Relaxed structures: Fm-3m LiCl(100) on Cmcm MgTi2O5(110)

4 cells of LiCl(100) on 1 of MgTi2O5(110), with [001] along [1-10]; the film is strained by +2.3% and −1.9% in the plane and +0.2% along its normal. The learned potential PET-MAD placed the film on the substrate, for up to three pairs of terminations. DFT then relaxed up to 6 Å on each side of the interface, with the rest of the substrate held and the rest of the film rigid, and the same atoms of each slab alone.

The interface (32 Cl, 32 Li, 12 Mg, 60 O and 24 Ti atoms), relaxed in r2SCAN+rVV10:
160
Lattice="5.1989 0 0 0 9.9689 0 0 0 53.76" pbc="T T F"
O 4.044 5.537 7.095
O 4.047 9.415 7.095
O 4.894 2.494 7.313
Mg 4.967 7.478 7.494
O 1.189 6.104 7.748
Ti 0.211 0.69 7.771
Ti 0.207 4.295 7.771
O 1.191 8.848 7.751
O 1.949 1.106 8.291
O 1.949 3.879 8.292
Ti 2.766 5.635 8.476
Ti 2.769 9.317 8.477
Mg 3.236 2.493 8.828
O 3.503 7.477 8.872
O 4.423 0.698 9.28
O 4.423 4.286 9.282
O 2.526 5.578 10.505
O 2.528 9.375 10.506
O 3.365 2.493 10.871
Mg 3.559 7.476 10.899
Ti 4.138 0.663 11.207
Ti 4.139 4.322 11.208
O 4.936 6.112 11.446
O 4.938 8.839 11.447
O 0.565 1.126 11.84
O 0.565 3.857 11.843
Ti 1.365 5.651 12.076
Ti 1.365 9.302 12.076
Mg 1.938 2.492 12.297
O 2.133 7.477 12.372
O 3 0.623 12.705
O 3 4.362 12.705
O 1.176 5.607 14.003
O 1.176 9.346 14.003
O 2.043 2.492 14.336
Mg 2.237 7.477 14.411
Ti 2.811 0.666 14.631
Ti 2.811 4.318 14.631
O 3.592 6.117 14.932
O 3.592 8.836 14.932
O 4.443 1.132 15.259
O 4.443 3.852 15.259
Ti 0.025 5.651 15.559
Ti 0.025 9.302 15.559
Mg 0.599 2.492 15.78
O 0.794 7.477 15.855
O 1.66 0.623 16.188
O 1.66 4.362 16.188
O 5.036 5.607 17.486
O 5.036 9.346 17.486
O 0.704 2.492 17.819
Mg 0.898 7.477 17.894
Ti 1.472 0.666 18.114
Ti 1.472 4.318 18.114
O 2.253 6.117 18.415
O 2.253 8.836 18.415
O 3.104 1.132 18.742
O 3.104 3.852 18.742
Ti 3.885 5.651 19.042
Ti 3.885 9.302 19.042
Mg 4.459 2.492 19.263
O 4.653 7.477 19.338
O 0.321 0.623 19.671
O 0.321 4.362 19.671
O 3.697 5.607 20.969
O 3.697 9.346 20.969
O 4.563 2.492 21.302
Mg 4.758 7.477 21.377
Ti 0.121 0.674 21.621
Ti 0.121 4.31 21.621
O 0.927 6.113 21.851
O 0.927 8.841 21.851
O 1.748 1.129 22.259
O 1.748 3.855 22.258
Ti 2.546 5.655 22.484
Ti 2.546 9.298 22.484
Mg 3.123 2.492 22.788
O 3.324 7.476 22.808
O 4.169 0.602 23.167
O 4.169 4.381 23.168
O 2.293 5.689 24.412
O 2.293 9.264 24.413
O 3.251 2.492 24.822
Mg 3.449 7.476 24.856
Ti 4.009 0.651 25.156
Ti 4.009 4.332 25.157
O 4.778 6.093 25.371
O 4.778 8.859 25.371
O 0.419 1.148 25.807
O 0.419 3.835 25.808
Ti 1.29 5.663 25.938
Ti 1.29 9.29 25.939
Mg 1.864 2.492 26.243
O 1.775 7.476 26.348
O 2.792 0.485 26.592
O 2.791 4.498 26.592
Li 3.199 4.994 28.447
Li 3.2 9.957 28.447
Cl 0.535 5.065 28.632
Cl 0.536 9.883 28.628
Cl 3.001 2.491 28.85
Cl 3.257 7.474 28.931
Li 0.727 7.475 28.966
Li 0.279 2.497 29.073
Li 3.201 7.475 31.339
Cl 3.152 0.02 31.381
Cl 0.506 2.49 31.38
Li 3.077 2.49 31.406
Li 0.563 5.02 31.424
Cl 3.151 4.96 31.382
Cl 0.588 7.475 31.405
Li 0.562 9.93 31.423
Li 0.549 2.49 33.928
Cl 3.149 2.49 33.928
Cl 0.549 4.982 33.928
Li 3.149 4.982 33.928
Li 0.549 7.474 33.928
Cl 3.149 7.474 33.928
Cl 0.549 9.967 33.928
Li 3.149 9.967 33.928
Cl 0.549 2.49 36.474
Li 3.149 2.49 36.474
Li 0.549 4.982 36.474
Cl 3.149 4.982 36.474
Cl 0.549 7.474 36.474
Li 3.149 7.474 36.474
Li 0.549 9.967 36.474
Cl 3.149 9.967 36.474
Li 0.549 2.49 39.02
Cl 3.149 2.49 39.02
Cl 0.549 4.982 39.02
Li 3.149 4.982 39.02
Li 0.549 7.474 39.02
Cl 3.149 7.474 39.02
Cl 0.549 9.967 39.02
Li 3.149 9.967 39.02
Cl 0.549 2.49 41.566
Li 3.149 2.49 41.566
Li 0.549 4.982 41.566
Cl 3.149 4.982 41.566
Cl 0.549 7.474 41.566
Li 3.149 7.474 41.566
Li 0.549 9.967 41.566
Cl 3.149 9.967 41.566
Li 3.162 0.002 44.148
Li 0.563 2.495 44.148
Cl 3.148 2.489 44.084
Cl 0.549 4.981 44.084
Li 3.162 4.987 44.148
Li 0.563 7.479 44.148
Cl 3.148 7.473 44.084
Cl 0.549 9.966 44.084
Li 0.554 0.001 46.513
Li 3.153 2.493 46.513
Li 0.554 4.985 46.513
Li 3.153 7.477 46.513
Cl 0.553 2.489 46.691
Cl 3.153 4.982 46.691
Cl 0.553 7.474 46.691
Cl 3.153 9.966 46.691

The strained slab of Fm-3m LiCl(100) alone (32 Cl and 32 Li atoms), relaxed in r2SCAN+rVV10:
64
Lattice="5.1989 0 0 0 9.9689 0 0 0 32" pbc="T T F"
Cl 3.156 2.489 7.055
Cl 0.551 4.976 7.059
Cl 3.153 7.467 7.059
Cl 0.552 9.959 7.056
Li 3.162 0.001 7.244
Li 0.57 2.485 7.239
Li 3.171 4.987 7.241
Li 0.564 7.468 7.248
Li 3.155 2.49 9.583
Li 0.557 4.973 9.586
Li 3.159 7.47 9.59
Li 0.556 9.964 9.583
Cl 0.554 2.487 9.661
Cl 3.152 4.978 9.664
Cl 0.553 7.475 9.663
Cl 3.153 9.964 9.661
Li 0.553 2.488 12.183
Cl 3.152 2.488 12.183
Cl 0.553 4.981 12.183
Li 3.152 4.981 12.183
Li 0.553 7.473 12.183
Cl 3.152 7.473 12.183
Cl 0.553 9.965 12.183
Li 3.152 9.965 12.183
Cl 0.553 2.488 14.728
Li 3.152 2.488 14.728
Li 0.553 4.981 14.728
Cl 3.152 4.981 14.728
Cl 0.553 7.473 14.728
Li 3.152 7.473 14.728
Li 0.553 9.965 14.728
Cl 3.152 9.965 14.728
Li 0.553 2.488 17.274
Cl 3.152 2.488 17.274
Cl 0.553 4.981 17.274
Li 3.152 4.981 17.274
Li 0.553 7.473 17.274
Cl 3.152 7.473 17.274
Cl 0.553 9.965 17.274
Li 3.152 9.965 17.274
Cl 0.553 2.488 19.82
Li 3.152 2.488 19.82
Li 0.553 4.981 19.82
Cl 3.152 4.981 19.82
Cl 0.553 7.473 19.82
Li 3.152 7.473 19.82
Li 0.553 9.965 19.82
Cl 3.152 9.965 19.82
Cl 3.151 2.487 22.338
Cl 0.552 4.979 22.338
Cl 3.151 7.472 22.338
Cl 0.552 9.964 22.338
Li 3.166 0.001 22.403
Li 0.566 2.493 22.403
Li 3.166 4.985 22.403
Li 0.566 7.477 22.403
Li 3.156 2.491 24.767
Li 0.557 4.983 24.767
Li 3.156 7.476 24.767
Li 0.557 9.968 24.767
Cl 0.556 2.488 24.945
Cl 3.156 4.98 24.945
Cl 0.556 7.472 24.945
Cl 3.156 9.964 24.945
